Relaxed structures: F-43m HoAuSn(100) on Pm-3m BaSnO3(100)

4 cells of HoAuSn(100) on 5 of BaSnO3(100), with [01-1] along [012]; the film is strained by −1.8% and −1.8% in the plane and +2.1% along its normal. The learned potential PET-MAD placed the film on the substrate, for up to three pairs of terminations. DFT then relaxed up to 6 Å on each side of the interface, with the rest of the substrate held and the rest of the film rigid, and the same atoms of each slab alone.

The interface (28 Au, 25 Ba, 28 Ho, 75 O and 53 Sn atoms), relaxed in r2SCAN+rVV10:
209
Lattice="4.1233 8.2465 0 -8.2465 4.1233 0 0 0 57.6" pbc="T T F"
O -2.065 2.06 7.138
O -6.188 6.183 7.138
O -2.065 6.183 7.138
O 2.059 6.183 7.138
O -2.065 10.307 7.138
Ba -8.245 4.122 7.262
Ba -4.122 4.122 7.262
Ba 0.001 4.122 7.262
Ba -4.122 8.245 7.262
Ba 0.001 8.245 7.262
Sn -2.063 2.059 9.177
O 0 2.06 9.198
O -6.184 4.122 9.198
O -2.061 4.122 9.198
Sn -6.186 6.183 9.177
O -4.123 6.183 9.198
Sn -2.063 6.183 9.177
O 0 6.183 9.198
Sn 2.061 6.183 9.177
O -6.184 8.245 9.198
O -2.061 8.245 9.198
O 2.062 8.245 9.198
O -4.123 10.307 9.198
Sn -2.063 10.306 9.177
O 0 10.307 9.198
O -2.063 2.062 11.248
O -6.186 6.185 11.248
O -2.063 6.185 11.248
O 2.061 6.185 11.248
O -2.063 10.309 11.248
Ba -4.126 4.12 11.277
Ba -0.003 4.12 11.277
Ba -4.126 8.244 11.277
Ba -0.002 8.244 11.277
Ba 4.121 8.244 11.277
O -4.123 2.062 13.311
Sn -2.062 2.062 13.311
O 0 2.062 13.311
O -6.185 4.123 13.311
O -2.062 4.123 13.311
O 2.062 4.123 13.311
Sn -6.185 6.185 13.311
O -4.123 6.185 13.311
Sn -2.062 6.185 13.311
O 0 6.185 13.311
Sn 2.062 6.185 13.311
O -2.062 8.247 13.311
O 2.062 8.246 13.311
O -4.123 10.308 13.311
Sn -2.062 10.308 13.311
Ba 0 0 15.373
O -2.062 2.062 15.373
Ba -4.123 4.123 15.373
Ba 0 4.123 15.373
O -6.185 6.185 15.373
O -2.062 6.185 15.373
O 2.062 6.185 15.373
Ba -4.123 8.246 15.373
Ba 0 8.246 15.373
O -2.062 10.308 15.373
O -4.123 2.062 17.434
Sn -2.062 2.062 17.434
O 0 2.062 17.434
O -6.185 4.123 17.434
O -2.062 4.123 17.434
O 2.062 4.123 17.434
Sn -6.185 6.185 17.434
O -4.123 6.185 17.434
Sn -2.062 6.185 17.434
O 0 6.185 17.434
Sn 2.062 6.185 17.434
O -2.062 8.247 17.434
O 2.062 8.246 17.434
O -4.123 10.308 17.434
Sn -2.062 10.308 17.434
Ba 0 0 19.496
O -2.062 2.062 19.496
Ba -4.123 4.123 19.496
Ba 0 4.123 19.496
O -6.185 6.185 19.496
O -2.062 6.185 19.496
O 2.062 6.185 19.496
Ba -4.123 8.246 19.496
Ba 0 8.246 19.496
O -2.062 10.308 19.496
O 2.05 4.102 21.498
Sn -6.182 6.184 21.535
O -4.126 6.16 21.537
O -4.107 10.322 21.542
O 0.009 2.003 21.582
O -4.129 2.077 21.572
Sn -2.053 2.05 21.567
O -6.171 4.122 21.617
O -2.019 4.13 21.561
Sn -2.062 6.2 21.578
O -0.012 6.2 21.618
Sn 2.056 6.161 21.589
O 2.052 8.235 21.603
O -2.073 8.257 21.566
Sn -2.063 10.307 21.569
Ba -4.044 4.107 23.461
Ba 4.078 8.191 23.533
Ba -4.119 8.275 23.538
O -2.085 2.12 23.65
Ba -0.018 4.096 23.563
O 2.213 6.009 23.629
O -6.157 6.333 23.635
Ba 0.002 8.274 23.584
O -2.239 6.269 23.698
O -2.103 10.23 23.756
O 0.025 6.132 25.09
O 2.152 8.23 25.207
O -5.757 4.162 25.515
O -2.332 4.013 25.6
Sn -6.16 6.111 25.62
Sn -2.043 1.889 25.801
O 0.064 2.143 25.849
Sn -1.843 6.127 25.793
O -4.276 9.817 25.817
Sn 1.908 6.341 25.903
Sn -2.258 10.419 25.853
O -4.095 6.276 25.994
O -0.08 10.218 26.178
O -6.272 8.011 26.434
O -2.125 8.294 26.373
Ho -3.988 4.1 27.041
Ho -4.221 8.109 27.321
Ho 0.385 3.16 27.871
Ho -0.909 8.937 28.166
Au 1.119 6.889 28.422
Au -6.447 3.269 28.5
Sn -1.321 5.535 28.594
Sn -2.147 1.349 28.71
Sn -5.377 5.845 29.384
Sn -4.619 10.609 29.406
Au -4.101 3.01 30.046
Au 1.635 4.682 30.111
Au 0.06 1.058 30.205
Au -2.396 7.341 30.191
Ho -0.182 6.16 31.773
Ho -2.212 2.025 31.898
Ho -6.18 4.02 31.904
Sn -3.221 5.126 31.913
Ho -4.409 8.232 31.915
Sn -1.2 9.245 31.863
Sn 0.829 2.966 32.037
Sn 3.004 7.235 32.091
Au -1.177 4.07 33.629
Au -5.3 6.131 33.629
Au 0.885 8.193 33.629
Au -3.238 10.255 33.629
Sn -2.208 2.008 35.322
Ho 0.885 3.039 35.322
Sn -6.331 4.07 35.322
Ho -3.238 5.1 35.322
Sn -0.146 6.131 35.322
Ho 2.947 7.162 35.322
Sn -4.269 8.193 35.322
Ho -1.177 9.224 35.322
Au -0.146 0.977 37.016
Au -4.269 3.039 37.016
Au 1.916 5.1 37.016
Au -2.208 7.162 37.016
Ho -2.208 2.008 38.709
Sn 0.885 3.039 38.709
Ho -6.331 4.07 38.709
Sn -3.238 5.1 38.709
Ho -0.146 6.131 38.709
Sn 2.947 7.162 38.709
Ho -4.269 8.193 38.709
Sn -1.177 9.224 38.709
Au -1.177 4.07 40.403
Au -5.3 6.131 40.403
Au 0.885 8.193 40.403
Au -3.238 10.255 40.403
Sn -2.208 2.008 42.096
Ho 0.885 3.039 42.096
Sn -6.331 4.07 42.096
Ho -3.238 5.1 42.096
Sn -0.146 6.131 42.096
Ho 2.947 7.162 42.096
Sn -4.269 8.193 42.096
Ho -1.177 9.224 42.096
Au -0.146 0.977 43.79
Au -4.269 3.039 43.79
Au 1.916 5.1 43.79
Au -2.208 7.162 43.79
Ho -2.204 2.008 45.501
Sn 0.89 3.05 45.489
Ho -6.334 4.073 45.499
Sn -3.244 5.091 45.491
Ho -0.149 6.134 45.499
Sn 2.941 7.153 45.491
Ho -4.265 8.193 45.501
Sn -1.171 9.235 45.489
Au -1.178 4.072 47.205
Au -5.302 6.132 47.205
Au 0.883 8.193 47.205
Au -3.24 10.257 47.205
Ho 0.958 3.19 48.9
Ho -3.31 4.96 48.904
Ho 2.875 7.022 48.904
Ho -1.104 9.375 48.9
Sn -2.267 2.039 48.982
Sn -6.276 4.045 48.981
Sn -0.091 6.107 48.981
Sn -4.329 8.224 48.982
Au -0.149 0.986 50.343
Au -2.211 7.171 50.343

The strained slab of F-43m HoAuSn(100) alone (28 Au, 28 Ho and 28 Sn atoms), relaxed in r2SCAN+rVV10:
84
Lattice="4.1233 8.2465 0 -8.2465 4.1233 0 0 0 38.4" pbc="T T F"
Au -5.333 6.078 7.812
Au 0.852 8.139 7.812
Sn -2.191 2.053 8.991
Sn -6.413 3.918 8.991
Sn -0.228 5.98 8.991
Sn -4.253 8.238 8.991
Ho 0.693 3.065 9.107
Ho -3.112 4.967 9.107
Ho 3.073 7.029 9.107
Ho -1.369 9.25 9.107
Au -0.178 0.924 10.778
Au -4.302 2.985 10.778
Au 1.883 5.047 10.778
Au -2.24 7.109 10.778
Ho -2.244 1.946 12.437
Sn 0.844 2.989 12.445
Ho -6.359 4.024 12.437
Sn -3.262 5.043 12.445
Ho -0.174 6.086 12.437
Sn 2.922 7.104 12.445
Ho -4.306 8.131 12.437
Sn -1.217 9.174 12.445
Au -1.209 4.016 14.123
Au -5.332 6.077 14.123
Au 0.853 8.139 14.123
Au -3.27 10.201 14.123
Sn -2.24 1.954 15.816
Ho 0.853 2.985 15.816
Sn -6.363 4.016 15.816
Ho -3.271 5.047 15.816
Sn -0.178 6.077 15.816
Ho 2.914 7.108 15.816
Sn -4.301 8.139 15.816
Ho -1.209 9.17 15.816
Au -0.178 0.923 17.51
Au -4.301 2.985 17.51
Au 1.884 5.047 17.51
Au -2.24 7.108 17.51
Ho -2.24 1.954 19.203
Sn 0.853 2.985 19.203
Ho -6.363 4.016 19.203
Sn -3.271 5.047 19.203
Ho -0.178 6.077 19.203
Sn 2.914 7.108 19.203
Ho -4.301 8.139 19.203
Sn -1.209 9.17 19.203
Au -1.209 4.016 20.897
Au -5.332 6.077 20.897
Au 0.853 8.139 20.897
Au -3.27 10.201 20.897
Sn -2.24 1.954 22.59
Ho 0.853 2.985 22.59
Sn -6.363 4.016 22.59
Ho -3.271 5.047 22.59
Sn -0.178 6.077 22.59
Ho 2.914 7.108 22.59
Sn -4.301 8.139 22.59
Ho -1.209 9.17 22.59
Au -0.178 0.923 24.284
Au -4.301 2.985 24.284
Au 1.884 5.047 24.284
Au -2.24 7.108 24.284
Ho -2.236 1.954 25.995
Sn 0.858 2.996 25.983
Ho -6.366 4.019 25.994
Sn -3.276 5.037 25.985
Ho -0.181 6.08 25.994
Sn 2.909 7.099 25.985
Ho -4.298 8.139 25.995
Sn -1.204 9.181 25.983
Au -1.21 4.018 27.699
Au -5.334 6.078 27.699
Au 0.851 8.139 27.699
Au -3.272 10.203 27.699
Ho 0.926 3.136 29.394
Ho -3.342 4.907 29.398
Ho 2.843 6.968 29.398
Ho -1.136 9.321 29.394
Sn -2.3 1.985 29.476
Sn -6.308 3.991 29.475
Sn -0.123 6.053 29.475
Sn -4.361 8.17 29.476
Au -0.182 0.933 30.837
Au -2.243 7.117 30.837
